Relaxed structures from a DFT study of the Σ67 (337)[1-10] symmetric tilt grain boundary in fluorite NiSi2

They can include metastable forms and reference structures, such as a clean host or a free molecule. Learned potentials proposed many of the starting structures, and made any amorphous part.

One form of the boundary (78 Ni and 156 Si atoms), relaxed in r2SCAN:
234
Lattice="7.6171 0 0 1.9043 15.5871 0 0 0 26.07" pbc="T T T"
Si 1.917 6.903 0.12
Si 5.717 6.903 0.112
Si 1.915 2.312 0.482
Si 5.715 2.308 0.486
Ni 3.82 15.554 0.548
Si 3.815 13.196 0.588
Si 7.63 13.187 0.608
Ni 7.62 15.557 0.558
Si 7.625 8.515 0.73
Si 3.82 8.552 0.838
Ni 7.62 6.235 1.32
Ni 3.821 6.261 1.339
Si 3.818 3.948 1.454
Si 7.618 3.932 1.456
Si 1.925 10.172 1.741
Si 5.717 10.165 1.741
Ni 1.912 12.509 1.721
Ni 5.727 12.496 1.682
Si 1.913 14.822 1.665
Si 5.719 14.823 1.661
Si 1.914 5.653 2.546
Ni 1.909 3.31 2.614
Ni 5.718 3.285 2.626
Si 5.717 5.648 2.557
Si 1.909 0.939 2.687
Si 5.713 0.912 2.704
Ni 7.631 9.452 2.703
Si 3.828 11.845 2.818
Ni 3.819 9.534 2.896
Si 7.624 11.781 2.908
Si 7.618 7.253 3.426
Si 3.817 7.288 3.472
Si 7.631 2.528 3.706
Si 3.803 2.552 3.702
Ni 0.022 0.151 3.769
Ni 3.791 0.172 3.769
Si 5.716 13.42 3.838
Si 1.921 13.43 3.9
Si 1.799 9.007 4.151
Si 5.877 9.047 4.19
Ni 1.895 6.723 4.742
Si 1.899 4.326 4.771
Si 5.717 4.329 4.775
Ni 5.724 6.743 4.755
Ni 7.703 10.421 4.902
Si 3.839 10.387 4.988
Ni 3.866 12.657 4.999
Ni 7.586 12.85 5.002
Si 3.821 15.014 5.011
Si 7.609 15.095 5
Ni 3.808 3.545 5.747
Ni 7.615 3.491 5.749
Si 7.612 1.118 5.827
Si 3.794 1.187 5.811
Si 7.617 5.845 5.784
Si 3.81 5.883 5.79
Si 1.805 11.691 5.818
Si 5.91 11.501 6.015
Si 7.592 9.241 6.761
Si 3.81 9.116 6.91
Si 1.91 2.886 7.025
Si 5.698 2.896 7.027
Si 1.854 7.63 7.047
Ni 1.917 0.563 7.053
Ni 5.67 0.578 7.062
Si 5.746 7.662 7.059
Si 4.47 13.679 7.086
Si 6.921 13.707 7.101
Ni 1.884 9.933 7.888
Ni 5.706 10.022 7.86
Si 1.893 12.238 8.075
Si 3.799 5.9 8.199
Si 7.615 5.881 8.199
Si 3.79 1.216 8.287
Si 7.609 1.175 8.278
Ni 7.613 3.53 8.294
Ni 3.797 3.564 8.308
Si 3.822 10.677 8.921
Si 7.582 10.669 8.929
Ni 3.743 12.952 9.148
Ni 7.661 12.955 9.159
Si 3.798 15.213 9.173
Si 7.611 15.215 9.176
Si 1.891 4.323 9.299
Si 5.71 4.321 9.289
Ni 1.891 6.699 9.296
Ni 5.715 6.694 9.262
Si 5.707 8.996 9.844
Si 1.889 8.986 9.89
Si 5.701 13.53 10.202
Si 1.894 13.614 10.283
Ni 3.798 0.304 10.375
Ni 7.613 0.337 10.397
Si 3.798 2.655 10.392
Si 7.611 2.66 10.385
Si 3.815 7.343 10.503
Si 7.597 7.348 10.512
Ni 3.794 9.631 11.06
Ni 7.611 9.633 11.074
Si 3.805 11.957 11.203
Si 7.605 11.958 11.207
Si 1.905 1.035 11.464
Si 5.696 1.029 11.451
Ni 1.894 3.389 11.493
Ni 5.706 3.384 11.488
Si 1.896 5.719 11.488
Si 5.705 5.72 11.456
Si 1.898 10.307 12.211
Si 5.701 10.289 12.213
Ni 1.9 12.616 12.389
Ni 5.704 12.595 12.386
Si 5.703 14.911 12.446
Si 1.899 14.94 12.473
Si 3.802 4.07 12.613
Si 7.606 4.061 12.625
Ni 3.823 6.401 12.616
Ni 7.585 6.398 12.62
Si 3.805 8.685 13.147
Si 7.605 8.684 13.155
Si 3.807 13.28 13.521
Si 7.607 13.275 13.517
Ni 1.901 0.03 13.593
Ni 5.701 0.033 13.583
Si 1.891 2.401 13.643
Si 5.706 2.391 13.623
Si 1.896 7.072 13.765
Si 5.702 7.035 13.873
Ni 5.701 9.326 14.374
Ni 1.902 9.352 14.355
Si 5.703 11.64 14.489
Si 1.903 11.655 14.491
Si 3.802 0.764 14.696
Si 7.609 0.765 14.7
Ni 3.794 3.091 14.717
Ni 7.609 3.078 14.756
Si 3.805 5.422 14.776
Si 7.596 5.416 14.776
Si 3.804 9.939 15.592
Si 7.608 9.934 15.581
Ni 7.612 12.277 15.649
Ni 1.891 6.135 15.738
Ni 3.804 12.302 15.661
Si 7.613 14.649 15.722
Si 3.808 14.675 15.739
Si 5.694 3.742 15.853
Si 1.897 3.806 15.943
Ni 5.703 6.053 15.931
Si 1.903 8.334 16.461
Si 5.705 8.299 16.507
Si 5.718 13.035 16.737
Si 1.891 13.059 16.741
Ni 5.73 15.415 16.804
Ni 9.499 15.436 16.804
Si 3.805 2.167 16.873
Si 7.6 2.157 16.935
Si 3.644 6.54 17.225
Si 7.723 6.58 17.186
Ni 3.798 8.844 17.79
Ni 7.626 8.864 17.777
Si 3.805 11.258 17.81
Si 7.623 11.262 17.806
Ni 1.819 5.166 17.937
Si 1.913 0.492 18.035
Si 5.701 0.574 18.046
Ni 1.935 2.737 18.037
Ni 5.655 2.93 18.034
Si 5.682 5.2 18.023
Si 1.905 9.743 18.819
Si 5.711 9.704 18.825
Ni 5.714 12.042 18.782
Ni 1.906 12.097 18.784
Si 5.728 14.4 18.846
Si 7.716 3.896 18.853
Si 1.909 14.469 18.862
Si 3.611 4.086 19.05
Si 1.929 6.346 19.796
Si 5.711 6.471 19.945
Si 2.6 1.88 20.136
Si 5.052 1.909 20.121
Si 3.775 7.925 20.094
Si 7.667 7.957 20.082
Si 3.823 12.691 20.062
Si 7.611 12.701 20.06
Ni 3.851 15.009 20.097
Ni 7.605 15.024 20.088
Ni 3.815 5.565 20.895
Ni 7.637 5.654 20.923
Si 7.628 3.349 21.11
Si 1.906 9.706 21.234
Si 5.722 9.687 21.234
Ni 5.724 12.023 21.343
Ni 1.908 12.057 21.329
Si 1.912 14.412 21.313
Si 5.731 14.371 21.322
Si 1.939 4.919 21.964
Si 5.7 4.91 21.956
Si 1.91 0.372 22.211
Si 5.724 0.374 22.208
Ni 1.861 2.632 22.194
Ni 5.779 2.635 22.183
Ni 3.807 8.893 22.297
Ni 7.63 8.888 22.331
Si 3.811 11.266 22.324
Si 7.631 11.264 22.334
Si 3.814 6.591 22.879
Si 7.632 6.601 22.925
Si 3.82 2.058 23.237
Si 7.627 1.973 23.318
Si 1.91 12.927 23.42
Si 5.723 12.932 23.427
Ni 1.909 15.25 23.432
Ni 5.723 15.283 23.41
Si 1.925 8.239 23.547
Si 5.707 8.244 23.538
Ni 1.91 5.954 24.109
Ni 5.727 5.956 24.095
Si 1.916 3.629 24.242
Si 5.716 3.63 24.238
Si 3.817 9.867 24.491
Si 7.625 9.868 24.523
Ni 3.815 12.203 24.523
Ni 7.627 12.198 24.528
Si 3.825 14.558 24.486
Si 7.617 14.552 24.499
Si 3.821 5.298 25.248
Si 7.624 5.28 25.246
Ni 3.818 2.992 25.421
Ni 7.621 2.971 25.424
Si 7.622 0.647 25.508
Si 3.818 0.676 25.481
Si 5.719 11.517 25.648
Ni 1.936 9.189 25.655
Ni 5.698 9.186 25.651
Si 1.916 11.526 25.66

One form of the boundary (84 Ni and 168 Si atoms), relaxed in r2SCAN:
252
Lattice="7.6171 0 0 -1.9043 15.5871 0 0 0 27.9771" pbc="T T T"
Ni 1.911 -0.001 0.3
Ni 5.706 0.001 0.301
Si 0.014 13.301 0.633
Si 3.833 13.303 0.634
Si -0.002 8.633 0.828
Si 3.807 8.634 0.831
Ni 0.002 6.273 0.884
Ni 3.811 6.277 0.886
Si -0.023 3.912 0.95
Si 3.785 3.917 0.964
Si 5.716 14.929 1.542
Si 1.908 14.929 1.551
Si 1.914 10.292 1.829
Si 5.721 10.294 1.832
Ni 1.925 12.606 1.786
Ni 5.733 12.613 1.825
Si 1.901 5.512 1.98
Si 5.712 5.514 1.981
Ni 1.872 3.206 2.062
Ni 5.69 3.208 2.063
Si 1.91 0.918 2.486
Si 5.712 0.919 2.487
Ni 0.007 9.624 2.946
Si -0.007 7.258 2.983
Si 3.801 7.258 2.985
Ni 3.819 9.625 2.951
Si 0.026 11.98 2.97
Si 3.821 11.982 2.974
Si -0.028 2.552 3.305
Si 3.78 2.559 3.3
Ni 0.017 0.267 3.702
Ni 3.824 0.276 3.725
Si 1.925 13.579 3.923
Ni 1.89 6.488 4.024
Ni 5.703 6.492 4.024
Si 1.91 8.837 3.983
Si 5.721 8.84 3.99
Si 5.733 13.581 3.988
Si 1.823 4.135 4.229
Si 5.64 4.137 4.231
Si 0.029 10.57 5.105
Si 3.858 10.574 5.111
Si 0.012 15.32 5.081
Si 3.835 15.321 5.081
Si -0.003 5.781 5.196
Si 3.81 5.793 5.195
Ni 0.049 12.963 5.156
Ni 3.806 12.969 5.161
Ni -0.119 3.508 5.322
Ni 3.69 3.53 5.313
Si 0.004 1.266 5.907
Si 3.813 1.306 5.893
Ni 1.945 9.73 6.037
Ni 5.757 9.748 6.041
Si 2.032 7.407 6.079
Si 5.842 7.416 6.079
Si 1.93 12.021 6.1
Si 5.739 12.097 6.128
Ni 1.889 0.75 7.295
Ni 5.666 0.756 7.295
Si 2.433 3.038 7.295
Si 6.239 3.034 7.295
Si 0.568 4.452 7.295
Si 4.379 4.46 7.295
Ni 0.172 6.771 7.295
Ni 3.982 6.78 7.295
Si 0.036 9.095 7.295
Si 3.847 9.098 7.295
Si 0.638 13.99 7.295
Si 3.166 14.001 7.295
Si 2.032 7.407 8.511
Si 5.842 7.416 8.511
Ni 5.757 9.748 8.549
Si 1.93 12.021 8.49
Si 5.739 12.097 8.462
Ni 1.945 9.73 8.553
Si 0.004 1.266 8.683
Si 3.813 1.306 8.697
Ni -0.119 3.508 9.268
Ni 3.69 3.53 9.277
Si -0.003 5.781 9.393
Si 3.81 5.793 9.395
Ni 0.049 12.963 9.434
Ni 3.806 12.969 9.429
Si 0.029 10.57 9.485
Si 3.858 10.574 9.479
Si 0.012 15.32 9.509
Si 3.835 15.321 9.509
Si 1.823 4.135 10.361
Si 5.64 4.137 10.359
Ni 1.89 6.488 10.566
Ni 5.703 6.492 10.566
Si 1.91 8.837 10.606
Si 5.721 8.84 10.6
Si 5.733 13.581 10.602
Si 1.925 13.579 10.667
Ni 0.017 0.267 10.888
Ni 3.824 0.276 10.865
Si -0.028 2.552 11.285
Si 3.78 2.559 11.289
Si -0.007 7.258 11.607
Si 3.801 7.258 11.605
Ni 0.007 9.624 11.644
Ni 3.819 9.625 11.639
Si 0.026 11.98 11.62
Si 3.821 11.982 11.616
Si 1.91 0.918 12.104
Si 5.712 0.919 12.102
Ni 1.872 3.206 12.528
Ni 5.69 3.208 12.527
Si 1.901 5.512 12.61
Si 5.712 5.514 12.609
Si 1.914 10.292 12.761
Si 5.721 10.294 12.758
Ni 1.925 12.606 12.803
Ni 5.733 12.613 12.765
Si 1.908 14.929 13.039
Si 5.716 14.929 13.048
Si -0.023 3.912 13.639
Si 3.785 3.917 13.626
Ni 0.002 6.273 13.706
Ni 3.811 6.277 13.704
Si -0.002 8.633 13.761
Si 3.807 8.634 13.759
Si 0.014 13.301 13.957
Si 3.833 13.303 13.956
Ni 1.911 -0.001 14.29
Ni 5.706 0.001 14.288
Si 1.88 2.285 14.622
Si 5.699 2.286 14.622
Si 1.905 6.953 14.819
Si 5.715 6.955 14.817
Ni 1.902 9.311 14.875
Ni 5.71 9.314 14.872
Si 5.736 11.675 14.939
Si 1.928 11.67 14.953
Si -0.003 0.659 15.53
Si 3.805 0.659 15.54
Ni -0.02 2.974 15.814
Ni 3.788 2.981 15.775
Si -0.008 5.293 15.82
Si 3.799 5.295 15.818
Si 0.001 10.073 15.97
Si 3.812 10.075 15.969
Ni 0.023 12.379 16.052
Ni 3.841 12.381 16.05
Si 0 14.668 16.476
Si 3.803 14.669 16.474
Ni 1.894 5.962 16.939
Ni 5.706 5.963 16.935
Si 1.892 3.606 16.962
Si 5.686 3.608 16.959
Si 1.912 8.329 16.974
Si 5.72 8.329 16.971
Si 1.933 13.028 17.289
Si 5.741 13.035 17.293
Ni 1.889 15.311 17.714
Ni 5.696 15.32 17.691
Si 3.788 2.008 17.911
Si -0.02 2.006 17.977
Si -0.008 6.747 17.978
Si 3.803 6.75 17.972
Ni 0.01 9.095 18.012
Ni 3.823 9.099 18.012
Si 0.073 11.45 18.219
Si 3.89 11.452 18.218
Si 1.878 0.266 19.069
Si 5.701 0.267 19.069
Ni 1.907 2.619 19.15
Ni 5.664 2.624 19.145
Si 1.855 5.013 19.099
Si 5.684 5.017 19.093
Si 1.903 9.794 19.184
Si 5.715 9.807 19.185
Ni 2.023 12.057 19.302
Ni 5.832 12.079 19.311
Si 1.899 14.281 19.881
Si 5.709 14.322 19.896
Ni -0.044 5.839 20.03
Ni 3.767 5.857 20.026
Si -0.027 3.49 20.117
Si 3.783 3.566 20.088
Si -0.13 8.172 20.067
Si 3.681 8.18 20.067
Si 2.547 1.586 21.284
Si 5.074 1.597 21.284
Si 1.866 6.489 21.284
Si 5.677 6.492 21.284
Ni 1.731 8.807 21.284
Ni 5.541 8.816 21.284
Si 1.334 11.127 21.284
Si 5.144 11.135 21.284
Si 3.28 12.549 21.284
Si -0.526 12.554 21.284
Ni 0.047 14.831 21.284
Ni 3.824 14.837 21.284
Si -0.027 3.49 22.45
Si 3.783 3.566 22.479
Ni -0.044 5.839 22.537
Ni 3.767 5.857 22.542
Si -0.13 8.172 22.5
Si 3.681 8.18 22.5
Si 1.899 14.281 22.686
Si 5.709 14.322 22.671
Ni 2.023 12.057 23.266
Ni 5.832 12.079 23.256
Ni 1.907 2.619 23.417
Ni 5.664 2.624 23.422
Si 1.903 9.794 23.383
Si 5.715 9.807 23.382
Si 1.878 0.266 23.498
Si 5.701 0.267 23.498
Si 1.855 5.013 23.468
Si 5.684 5.017 23.474
Si 0.073 11.45 24.348
Si 3.89 11.452 24.349
Si -0.02 2.006 24.59
Si -0.008 6.747 24.589
Si 3.803 6.75 24.595
Ni 0.01 9.095 24.555
Ni 3.823 9.099 24.555
Si 3.788 2.008 24.656
Ni 1.889 15.311 24.853
Ni 5.696 15.32 24.876
Si 1.933 13.028 25.278
Si 5.741 13.035 25.274
Si 1.892 3.606 25.605
Si 5.686 3.608 25.608
Ni 1.894 5.962 25.628
Ni 5.706 5.963 25.632
Si 1.912 8.329 25.593
Si 5.72 8.329 25.596
Si 0 14.668 26.091
Si 3.803 14.669 26.093
Ni 0.023 12.379 26.515
Ni 3.841 12.381 26.517
Si 0.001 10.073 26.597
Si 3.812 10.075 26.598
Si -0.008 5.293 26.747
Si 3.799 5.295 26.749
Ni -0.02 2.974 26.754
Ni 3.788 2.981 26.792
Si -0.003 0.659 27.037
Si 3.805 0.659 27.027
Si 1.928 11.67 27.614
Si 5.736 11.675 27.628
Si 1.905 6.953 27.748
Si 5.715 6.955 27.75
Ni 1.902 9.311 27.692
Ni 5.71 9.314 27.695
Si 1.88 2.285 27.945
Si 5.699 2.286 27.945

One form of the boundary (42 Ni and 84 Si atoms), relaxed in r2SCAN:
126
Lattice="3.8085 0 0 1.9043 15.5871 0 0 0 28.0589" pbc="T T T"
Ni 1.904 0 0.287
Si 3.83 13.298 0.599
Si 3.809 8.624 0.808
Ni 3.809 6.273 0.876
Si 3.782 3.923 0.957
Si 1.908 14.93 1.518
Si 1.915 10.288 1.811
Ni 1.928 12.609 1.774
Si 1.9 5.531 1.985
Ni 1.874 3.227 2.063
Si 1.905 0.934 2.462
Ni 3.819 9.601 2.926
Si 3.832 11.959 2.926
Si 3.798 7.246 2.982
Si 3.777 2.57 3.292
Ni 3.823 0.289 3.668
Si 1.931 13.596 3.902
Ni 1.887 6.495 4.04
Si 1.913 8.856 3.997
Si 1.821 4.131 4.241
Si 3.821 15.321 5.011
Si 3.849 10.571 5.071
Ni 3.843 12.959 5.093
Si 3.803 5.776 5.211
Ni 3.679 3.492 5.333
Si 3.789 1.235 5.897
Ni 1.949 9.803 6.047
Si 2.04 7.438 6.086
Si 1.937 12.139 6.111
Ni 1.832 0.621 7.302
Si 2.433 2.976 7.302
Si 0.571 4.433 7.302
Ni 3.99 6.793 7.302
Si 3.849 9.127 7.302
Si 3.785 13.794 7.302
Si 2.04 7.438 8.518
Si 1.937 12.139 8.492
Ni 1.949 9.803 8.556
Si 3.789 1.235 8.707
Ni 3.679 3.492 9.271
Si 3.803 5.776 9.393
Si 3.849 10.571 9.533
Ni 3.843 12.959 9.51
Si 3.821 15.321 9.593
Si 1.821 4.131 10.362
Ni 1.887 6.495 10.563
Si 1.913 8.856 10.606
Si 1.931 13.596 10.702
Ni 3.823 0.289 10.936
Si 3.777 2.57 11.311
Si 3.798 7.246 11.622
Ni 3.819 9.601 11.677
Si 3.832 11.959 11.678
Si 1.905 0.934 12.141
Ni 1.874 3.227 12.541
Si 1.9 5.531 12.619
Si 1.915 10.288 12.793
Ni 1.928 12.609 12.829
Si 1.908 14.93 13.086
Si 3.782 3.923 13.646
Ni 3.809 6.273 13.727
Si 3.809 8.624 13.795
Si 3.83 13.298 14.004
Ni 1.904 0 14.316
Si 1.883 2.289 14.629
Si 1.904 6.963 14.838
Ni 1.904 9.314 14.906
Si 1.93 11.664 14.987
Si 3.805 0.657 15.547
Ni 3.785 2.979 15.804
Si 3.798 5.299 15.84
Si 3.813 10.057 16.014
Ni 3.839 12.36 16.092
Si 3.808 14.653 16.492
Si 1.881 3.628 16.955
Ni 1.894 5.986 16.956
Si 1.915 8.342 17.011
Si 1.936 13.017 17.322
Ni 1.89 15.298 17.697
Si 3.782 1.991 17.931
Si 3.8 6.731 18.026
Ni 3.825 9.092 18.07
Si 3.892 11.456 18.271
Si 1.892 0.266 19.04
Ni 1.87 2.628 19.123
Si 1.864 5.016 19.1
Si 1.91 9.811 19.24
Ni 2.034 12.095 19.362
Si 1.924 14.353 19.926
Si 3.776 3.448 20.141
Ni 3.764 5.784 20.077
Si 3.672 8.149 20.115
Si 1.928 1.793 21.331
Si 1.864 6.46 21.331
Ni 1.723 8.794 21.331
Si 5.142 11.154 21.331
Si 3.28 12.612 21.331
Ni 3.881 14.966 21.331
Si 3.776 3.448 22.522
Si 3.672 8.149 22.547
Ni 3.764 5.784 22.586
Si 1.924 14.353 22.736
Ni 2.034 12.095 23.3
Si 1.91 9.811 23.422
Ni 1.87 2.628 23.54
Si 1.892 0.266 23.622
Si 1.864 5.016 23.562
Si 3.892 11.456 24.392
Si 3.8 6.731 24.636
Ni 3.825 9.092 24.592
Si 3.782 1.991 24.731
Ni 1.89 15.298 24.965
Si 1.936 13.017 25.341
Si 1.881 3.628 25.707
Ni 1.894 5.986 25.707
Si 1.915 8.342 25.651
Si 3.808 14.653 26.171
Si 3.813 10.057 26.648
Ni 3.839 12.36 26.57
Si 3.798 5.299 26.822
Ni 3.785 2.979 26.859
Si 3.805 0.657 27.115
Si 1.93 11.664 27.676
Si 1.904 6.963 27.825
Ni 1.904 9.314 27.757
Si 1.883 2.289 28.034

One form of the boundary (40 Ni and 80 Si atoms), relaxed in r2SCAN:
120
Lattice="3.8085 0 0 1.9043 15.5871 0 0 0 26.7898" pbc="T T T"
Si 2.856 0.514 0.067
Ni 4.761 13.771 0.34
Si 4.761 11.447 0.559
Si 0.952 6.816 0.907
Si 0.952 2.18 1.038
Ni 0.952 4.496 0.953
Si 2.856 13.06 1.471
Ni 2.856 10.741 1.708
Si 2.856 8.425 1.866
Ni 2.856 1.505 2.139
Si 2.856 3.831 2.132
Si 4.761 14.747 2.424
Si 4.761 10.141 2.919
Ni 0.952 7.77 3.059
Si 0.952 0.734 3.228
Si 0.952 5.423 3.156
Ni 2.856 14.05 3.499
Si 2.856 11.778 3.83
Si 2.856 2.337 4.301
Ni 2.856 4.745 4.326
Si 2.856 7.19 4.293
Si 4.761 13.479 4.825
Ni 4.761 11.207 4.974
Si 4.761 8.856 5.13
Ni 0.952 1.479 5.294
Si 0.952 3.799 5.318
Si 2.856 14.835 5.798
Si 2.856 6.007 6.434
Ni 2.856 8.383 6.427
Si 2.856 10.78 6.351
Si 2.856 1.128 6.65
Ni 0.952 2.552 7.415
Si 0.952 4.816 7.495
Si 4.761 9.206 7.645
Ni 4.761 11.575 7.576
Si 4.761 14.244 7.621
Si 2.856 3.064 8.493
Ni 2.856 5.403 8.685
Si 2.856 7.71 8.656
Si 2.856 12.365 8.704
Ni 2.856 14.639 9.084
Si 0.952 1.364 9.333
Si 0.952 6.111 9.764
Ni 4.761 8.437 9.836
Si 4.761 10.803 9.765
Si 4.761 15.314 10.157
Ni 2.856 2.052 10.55
Si 2.856 4.371 10.729
Si 2.856 9.103 10.955
Ni 2.856 11.418 11.001
Si 2.856 13.723 11.145
Si 0.952 2.75 11.631
Ni 0.952 5.092 11.844
Si 0.952 7.456 11.957
Si 4.761 12.073 12.171
Ni 4.761 14.395 12.335
Si 2.856 1.104 12.602
Si 2.856 5.795 12.984
Ni 2.856 8.113 13.113
Si 2.856 10.448 13.161
Si 2.856 15.073 13.462
Ni 0.952 1.816 13.735
Si 0.952 4.14 13.954
Si 4.761 8.771 14.302
Ni 4.761 11.091 14.348
Si 4.761 13.407 14.433
Si 2.856 2.527 14.866
Ni 2.856 4.846 15.102
Si 2.856 7.162 15.261
Si 2.856 11.757 15.527
Ni 2.856 14.082 15.534
Si 0.952 0.84 15.819
Si 0.952 5.446 16.314
Ni 4.761 7.817 16.454
Si 4.761 10.164 16.551
Si 4.761 14.853 16.623
Ni 2.856 1.537 16.894
Si 2.856 3.81 17.225
Si 2.856 8.397 17.688
Ni 2.856 10.842 17.721
Si 2.856 13.25 17.696
Si 0.952 2.108 18.22
Ni 0.952 4.38 18.369
Si 0.952 6.731 18.525
Si 4.761 11.788 18.713
Ni 4.761 14.108 18.689
Si 2.856 0.752 19.193
Si 2.856 4.807 19.746
Ni 2.856 7.204 19.822
Si 2.856 9.581 19.829
Si 2.856 14.459 20.045
Ni 4.761 13.035 20.81
Si 4.761 10.772 20.89
Si 0.952 1.343 21.016
Ni 0.952 4.012 20.971
Si 0.952 6.381 21.04
Si 2.856 12.523 21.888
Si 2.856 3.223 22.099
Si 2.856 7.877 22.051
Ni 2.856 10.184 22.08
Ni 2.856 0.948 22.479
Si 4.761 14.223 22.728
Si 0.952 4.784 23.16
Ni 0.952 7.15 23.231
Si 4.761 9.477 23.159
Si 0.952 0.273 23.552
Ni 2.856 13.535 23.945
Si 2.856 11.216 24.124
Si 2.856 6.484 24.35
Ni 2.856 4.169 24.396
Si 2.856 1.864 24.54
Si 4.761 12.837 25.026
Ni 4.761 10.495 25.239
Si 4.761 8.131 25.352
Si 0.952 3.515 25.566
Ni 0.952 1.192 25.73
Si 2.856 14.483 25.997
Si 2.856 9.792 26.379
Ni 2.856 7.474 26.508
Si 2.856 5.139 26.556

One form of the boundary (40 Ni and 80 Si atoms), relaxed in r2SCAN:
120
Lattice="3.8085 0 0 1.9043 15.5871 0 0 0 26.8421" pbc="T T T"
Si 1.904 3.948 0.353
Ni 1.904 1.627 0.469
Si 3.809 14.876 0.454
Si 3.809 10.202 0.722
Ni 3.809 7.882 0.967
Si 3.809 5.567 1.311
Ni 1.904 14.22 1.614
Si 3.809 0.992 1.652
Si 1.904 11.889 1.7
Si 1.904 7.192 2.096
Ni 1.904 4.922 2.489
Si 1.904 2.612 2.632
Si 3.809 13.513 2.733
Ni 3.809 11.141 2.807
Si 3.809 8.816 3.048
Ni 3.809 1.999 3.84
Si 3.809 4.344 3.794
Si 1.904 15.202 3.795
Si 1.904 10.477 3.989
Ni 1.904 8.133 4.12
Si 1.904 5.851 4.703
Ni 3.809 14.453 4.804
Si 1.904 1.193 4.88
Si 3.809 12.111 4.864
Si 3.809 7.645 5.505
Ni 3.809 5.329 6.045
Si 3.809 2.854 6.085
Si 1.904 9.129 6.142
Ni 1.904 11.472 6.097
Si 1.904 13.807 6.091
Si 1.904 1.246 7.282
Si 3.809 12.133 7.326
Ni 3.809 14.488 7.357
Si 1.904 5.99 7.491
Ni 1.904 8.221 8.135
Si 1.904 10.506 8.242
Ni 3.809 2.053 8.325
Si 3.809 4.441 8.322
Si 1.904 15.246 8.37
Si 3.809 8.871 9.134
Ni 3.809 11.237 9.403
Si 3.809 13.581 9.448
Si 1.904 2.66 9.538
Ni 1.904 4.954 9.68
Si 1.904 7.233 10.096
Si 3.809 1.062 10.517
Si 1.904 11.966 10.49
Ni 1.904 14.302 10.562
Si 3.809 5.613 10.852
Ni 3.809 7.925 11.255
Si 3.809 10.239 11.445
Ni 1.904 1.684 11.708
Si 3.809 14.941 11.723
Si 1.904 4.002 11.811
Si 1.904 8.656 12.329
Ni 1.904 10.969 12.601
Si 1.904 13.314 12.712
Si 3.809 2.333 12.88
Ni 3.809 4.669 12.994
Si 3.809 6.976 13.297
Si 3.809 11.639 13.774
Si 1.904 0.711 13.875
Ni 3.809 13.96 13.89
Si 1.904 5.385 14.143
Ni 1.904 7.705 14.388
Si 1.904 10.02 14.732
Ni 3.809 1.367 15.035
Si 3.809 3.699 15.122
Si 1.904 14.595 15.073
Si 3.809 8.395 15.517
Ni 3.809 10.665 15.91
Si 3.809 12.975 16.053
Si 1.904 2.074 16.154
Ni 1.904 4.446 16.228
Si 1.904 6.771 16.469
Si 3.809 0.386 17.216
Si 1.904 11.243 17.215
Ni 1.904 13.588 17.261
Si 3.809 5.11 17.41
Ni 3.809 7.454 17.541
Si 3.809 9.736 18.124
Ni 1.904 1.134 18.225
Si 1.904 3.476 18.285
Si 3.809 14.394 18.301
Si 1.904 7.942 18.926
Si 3.809 1.781 19.512
Ni 3.809 4.115 19.518
Ni 1.904 10.258 19.466
Si 1.904 12.733 19.506
Si 3.809 6.458 19.563
Si 1.904 3.454 20.747
Si 3.809 14.341 20.703
Ni 1.904 1.099 20.778
Si 3.809 9.597 20.912
Ni 3.809 7.367 21.556
Si 3.809 5.081 21.663
Si 1.904 11.146 21.743
Ni 1.904 13.534 21.746
Si 3.809 0.341 21.791
Si 1.904 6.716 22.555
Ni 1.904 4.35 22.824
Si 1.904 2.006 22.869
Si 3.809 12.927 22.959
Ni 3.809 10.633 23.101
Si 3.809 8.354 23.517
Si 3.809 3.621 23.911
Si 1.904 14.525 23.938
Ni 3.809 1.285 23.983
Si 1.904 9.974 24.273
Ni 1.904 7.662 24.676
Si 1.904 5.348 24.866
Si 1.904 0.646 25.144
Ni 3.809 13.903 25.129
Si 3.809 11.585 25.232
Si 3.809 6.931 25.75
Ni 3.809 4.618 26.022
Si 3.809 2.273 26.133
Si 1.904 13.254 26.301
Ni 1.904 10.918 26.415
Si 1.904 8.611 26.718
